Relaxed point defects in Rb2MgZn2Sn2S8 (C2)

Each is one defect in a periodic cell, named by the atoms that it adds and removes. Nearby atoms may have rearranged, and its site needn't be the most stable one. Unless it was free, the lattice is the bulk crystal's, which may come from another functional.

Sn in place of one Mg atom (Mg8Rb18S72Sn19Zn18, charge +2), relaxed in r2SCAN:
135
Lattice="8.1034 -12.7277 5.4093 8.1034 12.7277 5.4093 -0.0073 0 16.2176" pbc="T T T"
Sn 0 0.002 0
S 1.411 1.347 1.455
S 1.481 -1.347 4.046
S 3.994 1.388 3.951
S 4.021 -4.258 4.05
Rb 4.05 6.361 4.065
Zn 2.73 -2.839 5.436
Zn 8.103 -2.841 5.41
Mg 5.404 -0.002 5.405
Sn 2.707 2.797 5.431
Sn 8.103 2.812 5.41
S 6.761 -4.265 6.749
S 9.448 8.52 6.723
S 6.789 -8.523 6.762
Rb 9.455 -6.355 6.76
Rb 4.046 -6.342 6.761
S 3.958 -1.389 6.805
S 9.341 -1.39 6.798
S 4.055 4.269 6.774
S 9.469 4.267 6.775
Rb 6.75 6.358 6.767
S 1.394 1.398 6.884
S 6.783 1.404 6.853
Sn 5.406 -2.807 8.116
Sn 10.783 -2.81 8.097
Zn 5.406 2.842 8.11
Zn 10.788 2.816 8.09
Zn 8.028 -9.898 8.215
Sn 8.181 9.918 8.197
S 9.449 -8.508 9.427
S 1.452 -1.393 9.406
S 6.849 -1.399 9.436
S 12.228 -1.364 9.405
S 4.02 1.391 9.353
S 9.401 1.399 9.352
S 12.17 4.22 9.443
Rb 6.753 -6.355 9.466
S 4.029 -4.255 9.475
S 9.451 -4.263 9.483
S 6.731 4.272 9.456
Rb 9.456 6.341 9.467
S 6.729 8.506 9.451
Zn 13.41 -2.838 10.748
Zn 2.71 -2.813 10.794
Zn 8.094 -2.844 10.815
Mg 5.397 0.001 10.816
Mg 10.75 -0.008 10.808
Sn 2.717 2.807 10.795
Sn 8.094 2.812 10.809
Mg 8.099 -12.719 10.868
Sn 13.424 2.808 10.898
S 9.454 8.47 12.137
S 6.764 -8.467 12.165
Rb 4.051 -6.366 12.155
Rb 9.451 -6.365 12.167
S 6.753 -4.266 12.159
S 12.196 -4.223 12.169
S 3.934 -1.385 12.221
S 9.331 -1.399 12.211
S 14.758 -1.348 12.23
S 1.41 1.355 12.235
S 4.043 4.251 12.198
S 9.472 4.25 12.175
Rb 6.746 6.36 12.172
S 12.164 1.342 12.298
S 6.8 1.386 12.262
Zn 8.099 -9.879 13.518
Sn 5.412 -2.794 13.51
Sn 10.786 -2.794 13.527
Zn 5.425 2.833 13.49
Zn 10.773 2.834 13.547
Sn 8.099 9.913 13.518
S 4.035 1.342 14.739
S 6.868 -1.399 14.826
S 12.264 -1.385 14.817
S 1.442 -1.349 14.806
S 9.399 1.386 14.775
S 14.789 1.355 14.802
S 12.156 4.251 14.838
S 9.435 -8.468 14.872
Rb 6.748 -6.365 14.87
Rb 12.148 -6.367 14.882
S 9.446 -4.266 14.878
S 4.003 -4.223 14.868
S 6.726 4.25 14.862
Rb 9.453 6.36 14.865
S 6.745 8.47 14.9
Sn 2.775 2.808 16.139
Mg 8.1 -12.719 16.169
Zn 8.105 -2.845 16.222
Zn 13.489 -2.813 16.243
Mg 5.448 -0.008 16.229
Mg 10.801 0.001 16.221
Sn 8.104 2.812 16.228
Sn 13.481 2.807 16.242
Zn 2.788 -2.837 16.289
S 6.75 -8.508 17.61
Rb 4.046 -6.366 17.563
Rb 9.447 -6.355 17.571
S 6.748 -4.263 17.554
S 12.17 -4.256 17.562
S 3.97 -1.363 17.633
S 9.349 -1.399 17.601
S 14.747 -1.393 17.632
S 4.029 4.22 17.594
S 9.467 4.272 17.581
Rb 6.743 6.341 17.57
S 9.47 8.506 17.586
S 6.798 1.399 17.685
S 12.178 1.392 17.684
Zn 8.171 -9.898 18.824
Sn 8.018 9.918 18.84
Sn 5.415 -2.81 18.94
Sn 10.793 -2.807 18.92
Zn 5.411 2.816 18.947
Zn 10.791 2.842 18.928
S 6.857 -1.391 20.239
S 12.241 -1.389 20.232
S 9.415 1.404 20.184
S 14.805 1.397 20.153
S 9.41 -8.523 20.275
Rb 6.744 -6.356 20.277
Rb 12.154 -6.342 20.275
S 9.438 -4.265 20.287
S 6.73 4.266 20.263
S 12.144 4.269 20.263
Rb 9.45 6.358 20.27
S 6.751 8.52 20.314
Zn 13.469 -2.839 21.602
Mg 10.795 -0.001 21.632
Sn 13.492 2.798 21.607
S 12.177 -4.258 22.987
S 14.717 -1.346 22.992
S 12.205 1.388 23.086
S 14.788 1.347 25.582

One Rb vacancy (Mg9Rb17S72Sn18Zn18, charge -1), relaxed in r2SCAN:
134
Lattice="8.1034 -12.7277 5.4093 8.1034 12.7277 5.4093 -0.0073 0 16.2176" pbc="T T T"
S 1.389 1.36 1.454
S 1.447 -1.404 4.018
S 4.027 1.366 3.975
S 4.055 -4.264 4.077
Zn 2.714 -2.836 5.41
Zn 8.117 -2.825 5.425
Mg 0.002 -0.004 5.411
Mg 5.41 -0.013 5.424
Sn 2.7 2.781 5.412
Sn 8.103 2.813 5.411
Rb 6.716 6.365 6.727
S 6.771 -8.515 6.756
Rb 4.077 -6.363 6.758
S 6.776 -4.216 6.776
S 3.936 -1.38 6.807
S 9.35 -1.364 6.804
S 4.059 4.254 6.763
S 9.461 4.266 6.778
S 9.466 8.464 6.754
S 1.387 1.375 6.875
S 6.791 1.402 6.864
Zn 8.113 -9.909 8.097
Sn 5.402 -2.782 8.117
Sn 10.777 -2.818 8.097
Zn 5.397 2.845 8.11
Zn 10.81 2.846 8.119
Sn 8.097 9.915 8.113
Rb 6.914 -6.377 9.311
Rb 11.993 -6.37 9.305
S 9.46 -8.52 9.446
S 1.452 -1.403 9.419
S 12.233 -1.401 9.42
S 4.01 1.408 9.37
S 9.413 1.407 9.372
S 4.054 -4.257 9.476
S 9.425 -4.219 9.502
S 6.831 -1.366 9.451
S 6.738 4.269 9.455
S 12.159 4.255 9.455
Rb 9.448 6.365 9.469
S 6.733 8.46 9.472
Zn 2.705 -2.846 10.808
Zn 8.103 -2.809 10.823
Zn 13.477 -2.843 10.797
Mg 0.004 0.001 10.796
Mg 5.385 0.019 10.835
Mg 10.796 -0.009 10.811
Mg 16.199 -0.007 10.814
Sn 2.697 2.815 10.823
Sn 8.094 2.813 10.822
Sn 13.507 2.781 10.817
Rb 4.081 -6.36 12.134
Rb 9.453 -6.366 12.144
S 6.761 -4.254 12.147
S 12.151 -4.27 12.145
S 6.772 -8.461 12.164
S 3.944 -1.4 12.207
S 9.348 -1.374 12.23
S 14.751 -1.414 12.196
S 4.042 4.275 12.196
S 9.457 4.266 12.185
Rb 6.715 6.367 12.198
S 9.47 8.466 12.159
S 1.389 1.382 12.252
S 6.774 1.416 12.281
S 12.176 1.381 12.266
Zn 8.103 -9.891 13.508
Sn 5.398 -2.812 13.516
Sn 10.805 -2.805 13.512
Zn 5.372 2.849 13.542
Zn 10.817 2.844 13.515
Sn 8.099 9.914 13.519
S 1.438 -1.405 14.83
S 6.837 -1.397 14.837
S 12.255 -1.403 14.838
S 3.998 1.402 14.786
S 9.418 1.413 14.767
S 14.818 1.379 14.776
S 12.164 4.268 14.846
S 9.442 -8.467 14.855
Rb 6.757 -6.36 14.871
Rb 12.148 -6.36 14.873
S 4.038 -4.267 14.879
S 9.438 -4.252 14.88
S 6.726 4.272 14.87
Rb 9.454 6.367 14.872
S 6.724 8.474 14.878
Zn 2.696 -2.841 16.214
Zn 8.098 -2.831 16.226
Zn 13.498 -2.846 16.234
Mg 5.388 0.008 16.221
Mg 10.807 0.013 16.208
Sn 2.673 2.816 16.245
Sn 8.091 2.809 16.221
Sn 13.517 2.809 16.211
S 6.76 -8.473 17.599
Rb 4.078 -6.367 17.603
Rb 9.449 -6.357 17.598
S 6.774 -4.257 17.581
S 12.16 -4.253 17.579
S 3.951 -1.407 17.606
S 9.355 -1.376 17.589
S 14.757 -1.401 17.612
S 4.077 4.212 17.601
S 9.462 4.261 17.58
Rb 6.728 6.363 17.574
S 9.462 8.464 17.563
S 6.805 1.375 17.672
S 12.191 1.409 17.662
Zn 8.095 -9.923 18.93
Sn 5.405 -2.802 18.936
Sn 10.799 -2.776 18.925
Zn 5.397 2.805 18.926
Zn 10.803 2.84 18.923
Sn 8.09 9.917 18.919
S 9.426 -8.515 20.243
S 6.853 -1.384 20.236
S 12.265 -1.356 20.219
S 9.414 1.403 20.179
S 14.816 1.402 20.176
S 9.451 -4.21 20.292
S 6.723 4.253 20.265
S 12.15 4.264 20.26
Rb 9.455 6.361 20.276
S 6.716 8.462 20.27
Rb 6.91 -6.354 20.437
Rb 11.99 -6.36 20.443
Zn 13.496 -2.805 21.624
Mg 10.803 0.002 21.626
Sn 13.506 2.813 21.634
S 12.181 -4.21 22.959
S 14.764 -1.377 23.016
S 12.184 1.403 23.077
S 14.793 1.36 25.571
